Relaxed structures: Fm-3m KCl(100) on P42/mnm TiO2(100)

2 cells of KCl(100) on 3 of TiO2(100), with [011] along [010]; the film is strained by +4.0% and +0.5% in the plane and −0.4% along its normal. The learned potential PET-MAD placed the film on the substrate, for up to three pairs of terminations. DFT then relaxed up to 6 Å on each side of the interface, with the rest of the substrate held and the rest of the film rigid, and the same atoms of each slab alone.

The interface (12 Cl, 12 K, 48 O and 24 Ti atoms), relaxed in r2SCAN+rVV10:
96
Lattice="0 4.5875 0 -8.8722 0 0 0 0 50.4" pbc="T T F"
O -5.917 1.715 7.203
O -2.959 1.715 7.203
O -0.002 1.715 7.203
Ti -7.397 2.211 8.178
Ti -4.44 2.211 8.178
Ti -1.482 2.211 8.178
O -8.87 3.413 8.96
O -5.912 3.413 8.96
O -2.955 3.413 8.96
O -7.392 1.005 9.546
O -4.435 1.005 9.546
O -1.478 1.005 9.546
Ti -5.925 4.555 10.42
Ti -2.967 4.555 10.42
Ti -0.01 4.555 10.42
O -7.394 3.74 11.315
O -4.437 3.74 11.315
O -1.479 3.74 11.315
O -5.914 1.45 11.829
O -2.957 1.45 11.829
O 0.001 1.45 11.829
Ti -7.394 2.294 12.733
Ti -4.436 2.294 12.733
Ti -1.479 2.294 12.733
O -5.915 3.192 13.631
O -2.957 3.192 13.631
O 0 3.192 13.631
O -7.394 0.898 14.129
O -4.436 0.898 14.129
O -1.479 0.898 14.129
Ti -5.915 0 15.027
Ti -2.957 0 15.027
Ti 0 0 15.027
O -7.394 3.689 15.925
O -4.436 3.689 15.925
O -1.479 3.689 15.925
O -5.915 1.396 16.423
O -2.957 1.396 16.423
O 0 1.396 16.423
Ti -7.394 2.294 17.321
Ti -4.436 2.294 17.321
Ti -1.479 2.294 17.321
O -5.915 3.192 18.219
O -2.957 3.192 18.219
O 0 3.192 18.219
O -7.394 0.898 18.716
O -4.436 0.898 18.716
O -1.479 0.898 18.716
Ti -5.915 0 19.614
Ti -2.957 0 19.614
Ti 0 0 19.614
O -7.394 3.733 20.512
O -4.438 3.722 20.506
O -1.476 3.722 20.506
O -8.865 1.436 21.044
O -5.921 1.436 21.044
O -2.957 1.417 21.041
Ti -4.447 2.263 21.915
Ti -1.467 2.263 21.914
Ti -7.392 2.276 21.975
O -2.957 3.307 22.732
O -5.912 3.319 22.797
O -0.003 3.319 22.796
O -7.393 1.11 23.408
O -4.445 1.114 23.393
O -1.47 1.114 23.392
Ti -2.957 4.508 24.093
Ti -5.893 4.508 24.209
Ti -0.022 4.508 24.208
O -4.393 3.906 25.08
O -1.521 3.906 25.08
O -7.394 3.953 25.131
Cl -5.246 1.266 27.458
Cl -0.686 1.266 27.466
K -2.964 3.497 27.519
K -7.402 3.511 27.708
K -5.176 1.25 30.633
K -0.751 1.25 30.635
Cl -2.964 3.544 30.626
Cl -7.399 3.546 30.72
Cl -5.181 1.253 33.761
Cl -0.745 1.253 33.761
K -7.399 3.547 33.761
K -2.963 3.547 33.761
K -5.181 1.253 36.87
K -0.745 1.253 36.87
Cl -7.399 3.547 36.87
Cl -2.963 3.547 36.87
Cl -5.187 1.251 39.981
Cl -0.751 1.251 39.981
K -7.388 3.555 39.983
K -2.952 3.555 39.983
K -5.181 1.253 43.069
K -0.744 1.253 43.069
Cl -7.4 3.544 43.089
Cl -2.964 3.544 43.089

The strained slab of Fm-3m KCl(100) alone (12 Cl and 12 K atoms), relaxed in r2SCAN+rVV10:
24
Lattice="0 4.5875 0 -8.8722 0 0 0 0 28.8" pbc="T T F"
Cl -5.196 1.272 6.629
Cl -0.754 1.269 6.631
K -7.411 3.57 6.66
K -2.973 3.569 6.659
K -5.189 1.267 9.731
K -0.755 1.254 9.733
Cl -7.409 3.555 9.731
Cl -2.974 3.556 9.738
Cl -5.184 1.26 12.843
Cl -0.748 1.26 12.843
K -7.402 3.554 12.843
K -2.966 3.554 12.843
K -5.184 1.26 15.952
K -0.748 1.26 15.952
Cl -7.402 3.554 15.952
Cl -2.966 3.554 15.952
Cl -5.19 1.258 19.063
Cl -0.754 1.258 19.063
K -7.391 3.562 19.066
K -2.955 3.562 19.066
K -5.184 1.26 22.151
K -0.748 1.26 22.151
Cl -7.403 3.551 22.171
Cl -2.967 3.551 22.171
